Relaxed structures: Fm-3m LiCl(100) on C2221 Y3TaO7(100)

6 cells of LiCl(100) on 1 of Y3TaO7(100), with [011] along [001]; the film is strained by +3.3% and −2.9% in the plane and +0.0% along its normal. The learned potential PET-MAD placed the film on the substrate, for up to three pairs of terminations. DFT then relaxed up to 6 Å on each side of the interface, with the rest of the substrate held and the rest of the film rigid, and the same atoms of each slab alone.

The interface (48 Cl, 48 Li, 70 O, 10 Ta and 30 Y atoms), relaxed in r2SCAN+rVV10:
206
Lattice="7.4245 0 0 0 10.4666 0 0 0 53.76" pbc="T T F"
O 3.774 9.032 7.348
Y 2.032 7.79 7.591
Y 5.387 7.5 7.705
O 3.511 6.337 7.844
O 0.135 6.504 7.775
O 4.539 3.683 8.354
O 1.843 4.64 9.247
O 5.846 8.801 9.222
Ta 3.817 4.973 9.293
Y 3.717 10.335 9.269
O 1.893 1.14 9.361
Ta 0.07 5.366 9.447
O 5.585 5.987 9.407
O 1.731 8.833 9.363
O 5.502 1.006 9.648
Y 7.42 10.43 9.772
O 7.055 3.767 10.332
Y 1.805 2.714 10.878
O 0.275 6.437 10.927
O 3.564 6.517 10.927
O 3.789 3.909 10.957
Y 5.551 7.633 11.138
Y 5.457 2.421 11.279
Y 1.97 7.976 11.41
O 0.203 1.313 11.616
O 7.219 9.139 11.629
O 3.978 9.224 11.556
O 3.346 1.372 11.826
Y 3.68 5.197 12.882
Ta 0 0 13.114
Ta 3.712 0 13.098
O 5.568 0.704 13.106
O 5.568 3.781 13.106
O 1.856 3.882 13.106
O 5.568 6.585 13.106
O 1.856 6.686 13.106
O 1.856 9.762 13.106
Y 0 5.233 13.301
O 0.308 1.335 14.478
O 7.117 9.132 14.478
O 3.524 1.288 14.63
O 3.9 9.179 14.63
Y 5.622 2.433 14.841
Y 1.802 8.034 14.841
Y 1.91 2.801 15.097
Y 5.515 7.666 15.097
O 7.236 3.945 15.308
O 0.188 6.521 15.308
O 4.02 3.898 15.459
O 3.405 6.568 15.459
Y 3.712 0 16.637
O 5.568 1.351 16.832
O 1.856 1.453 16.832
O 1.856 4.529 16.832
Ta 0 5.233 16.839
Ta 3.712 5.233 16.824
O 5.568 5.938 16.832
O 5.568 9.014 16.832
O 1.856 9.116 16.832
Y 0 0 17.026
O 7.117 3.898 18.204
O 0.308 6.568 18.204
O 3.9 3.945 18.355
O 3.524 6.521 18.355
Y 1.802 2.801 18.567
Y 5.622 7.666 18.567
Y 5.515 2.433 18.822
Y 1.91 8.034 18.822
O 0.188 1.288 19.034
O 7.236 9.179 19.034
O 3.405 1.335 19.185
O 4.02 9.132 19.185
Y 3.712 5.233 20.362
Ta 3.705 0 20.544
O 1.831 6.625 20.508
O 5.61 6.559 20.534
Ta 0.011 0.03 20.559
O 5.573 0.665 20.57
O 5.499 3.754 20.643
O 1.848 9.73 20.55
O 1.915 3.828 20.663
Y 0.034 5.16 20.83
O 0.35 1.368 21.87
O 3.928 9.122 22.019
O 3.502 1.298 22.06
O 7.166 9.19 22.05
Y 1.776 7.959 22.203
Y 5.642 2.373 22.395
Y 5.599 7.622 22.507
O 3.494 6.382 22.69
Y 1.909 2.709 22.82
O 7.283 3.893 22.802
O 0.179 6.487 22.781
O 4.099 3.679 23.489
Y 3.716 10.408 23.966
O 5.637 1.018 24.061
Ta 3.685 5.343 24.212
O 1.95 8.829 24.18
O 1.8 1.142 24.301
O 5.572 5.97 24.311
Y 0.002 10.303 24.271
O 1.869 4.722 24.375
Ta 7.351 5.027 24.409
O 5.399 8.789 24.353
O 6.839 3.703 25.509
O 0.199 6.366 25.945
O 3.565 6.378 25.925
Y 5.721 7.613 26.011
Y 1.76 7.909 26.063
O 7.406 9.164 26.289
Cl 3.553 9.858 26.767
Li 6.895 2.806 27.074
Li 0.325 5.5 27.703
Li 3.47 5.617 27.722
Cl 1.959 3.745 28.047
Li 7.234 9.59 28.089
Cl 5.576 4.504 28.358
Cl 5.877 1.052 28.543
Li 4.051 2.743 28.7
Cl 1.908 7.327 28.682
Cl 5.694 7.827 28.73
Li 4.353 9.681 28.89
Cl 3.821 2.559 31.06
Li 5.744 4.397 31.097
Cl 0.188 9.589 31.073
Cl 3.793 9.611 31.115
Li 5.875 0.924 31.151
Cl 0.182 2.608 31.206
Li 1.952 4.348 31.215
Cl 0.124 6.034 31.241
Cl 3.842 6.026 31.228
Li 1.965 7.714 31.154
Li 5.729 7.685 31.215
Li 1.902 0.867 31.349
Cl 1.998 0.835 33.71
Cl 5.71 0.835 33.71
Li 0.142 2.579 33.71
Li 3.854 2.579 33.71
Cl 1.998 4.323 33.71
Cl 5.71 4.323 33.71
Li 0.142 6.068 33.71
Li 3.854 6.068 33.71
Cl 1.998 7.812 33.71
Cl 5.71 7.812 33.71
Li 0.142 9.557 33.71
Li 3.854 9.557 33.71
Li 1.998 0.835 36.251
Li 5.71 0.835 36.251
Cl 0.142 2.579 36.251
Cl 3.854 2.579 36.251
Li 1.998 4.323 36.251
Li 5.71 4.323 36.251
Cl 0.142 6.068 36.251
Cl 3.854 6.068 36.251
Li 1.998 7.812 36.251
Li 5.71 7.812 36.251
Cl 0.142 9.557 36.251
Cl 3.854 9.557 36.251
Cl 1.998 0.835 38.792
Cl 5.71 0.835 38.792
Li 0.142 2.579 38.792
Li 3.854 2.579 38.792
Cl 1.998 4.323 38.792
Cl 5.71 4.323 38.792
Li 0.142 6.068 38.792
Li 3.854 6.068 38.792
Cl 1.998 7.812 38.792
Cl 5.71 7.812 38.792
Li 0.142 9.557 38.792
Li 3.854 9.557 38.792
Li 1.998 0.835 41.332
Li 5.71 0.835 41.332
Cl 0.142 2.579 41.332
Cl 3.854 2.579 41.332
Li 1.998 4.323 41.332
Li 5.71 4.323 41.332
Cl 0.142 6.068 41.332
Cl 3.854 6.068 41.332
Li 1.998 7.812 41.332
Li 5.71 7.812 41.332
Cl 0.142 9.557 41.332
Cl 3.854 9.557 41.332
Cl 1.997 0.833 43.845
Cl 5.709 0.833 43.845
Cl 1.997 4.321 43.845
Cl 5.709 4.321 43.845
Cl 1.997 7.81 43.845
Cl 5.709 7.81 43.845
Li 0.15 2.585 43.912
Li 3.863 2.585 43.912
Li 0.15 6.074 43.912
Li 3.863 6.074 43.912
Li 0.15 9.563 43.912
Li 3.863 9.563 43.912
Li 2 0.836 46.272
Li 5.712 0.836 46.272
Li 2 4.325 46.272
Li 5.712 4.325 46.272
Li 2 7.814 46.272
Li 5.712 7.814 46.272
Cl 0.144 2.576 46.446
Cl 3.857 2.576 46.446
Cl 0.144 6.065 46.446
Cl 3.857 6.065 46.446
Cl 0.144 9.554 46.446
Cl 3.857 9.554 46.446

The strained slab of Fm-3m LiCl(100) alone (48 Cl and 48 Li atoms), relaxed in r2SCAN+rVV10:
96
Lattice="7.4245 0 0 0 10.4666 0 0 0 32" pbc="T T F"
Cl 1.986 0.827 7.078
Cl 5.696 0.83 7.078
Cl 1.999 4.315 7.077
Cl 5.711 4.318 7.076
Cl 1.995 7.804 7.076
Cl 5.708 7.809 7.077
Li 0.123 2.574 7.263
Li 3.831 2.577 7.26
Li 0.125 6.06 7.263
Li 3.847 6.07 7.26
Li 0.148 9.545 7.262
Li 3.855 9.561 7.26
Li 1.985 0.829 9.599
Li 5.696 0.834 9.598
Li 1.99 4.324 9.593
Li 5.701 4.318 9.596
Li 1.987 7.807 9.596
Li 5.699 7.813 9.597
Cl 0.138 2.576 9.674
Cl 3.85 2.576 9.675
Cl 0.14 6.065 9.675
Cl 3.851 6.064 9.673
Cl 0.137 9.553 9.675
Cl 3.85 9.551 9.674
Cl 1.993 0.832 12.188
Cl 5.706 0.832 12.188
Li 0.137 2.577 12.188
Li 3.85 2.577 12.188
Cl 1.993 4.321 12.188
Cl 5.706 4.321 12.188
Li 0.137 6.066 12.188
Li 3.85 6.066 12.188
Cl 1.993 7.81 12.188
Cl 5.706 7.81 12.188
Li 0.137 9.555 12.188
Li 3.85 9.555 12.188
Li 1.993 0.832 14.729
Li 5.706 0.832 14.729
Cl 0.137 2.577 14.729
Cl 3.85 2.577 14.729
Li 1.993 4.321 14.729
Li 5.706 4.321 14.729
Cl 0.137 6.066 14.729
Cl 3.85 6.066 14.729
Li 1.993 7.81 14.729
Li 5.706 7.81 14.729
Cl 0.137 9.555 14.729
Cl 3.85 9.555 14.729
Cl 1.993 0.832 17.269
Cl 5.706 0.832 17.269
Li 0.137 2.577 17.269
Li 3.85 2.577 17.269
Cl 1.993 4.321 17.269
Cl 5.706 4.321 17.269
Li 0.137 6.066 17.269
Li 3.85 6.066 17.269
Cl 1.993 7.81 17.269
Cl 5.706 7.81 17.269
Li 0.137 9.555 17.269
Li 3.85 9.555 17.269
Li 1.993 0.832 19.81
Li 5.706 0.832 19.81
Cl 0.137 2.577 19.81
Cl 3.85 2.577 19.81
Li 1.993 4.321 19.81
Li 5.706 4.321 19.81
Cl 0.137 6.066 19.81
Cl 3.85 6.066 19.81
Li 1.993 7.81 19.81
Li 5.706 7.81 19.81
Cl 0.137 9.555 19.81
Cl 3.85 9.555 19.81
Cl 1.993 0.831 22.323
Cl 5.705 0.831 22.323
Cl 1.993 4.319 22.323
Cl 5.705 4.319 22.323
Cl 1.993 7.808 22.323
Cl 5.705 7.808 22.323
Li 0.146 2.583 22.39
Li 3.858 2.583 22.39
Li 0.146 6.072 22.39
Li 3.858 6.072 22.39
Li 0.146 9.561 22.39
Li 3.858 9.561 22.39
Li 1.996 0.834 24.75
Li 5.708 0.834 24.75
Li 1.996 4.323 24.75
Li 5.708 4.323 24.75
Li 1.996 7.812 24.75
Li 5.708 7.812 24.75
Cl 0.14 2.574 24.924
Cl 3.852 2.574 24.924
Cl 0.14 6.063 24.924
Cl 3.852 6.063 24.924
Cl 0.14 9.552 24.924
Cl 3.852 9.552 24.924
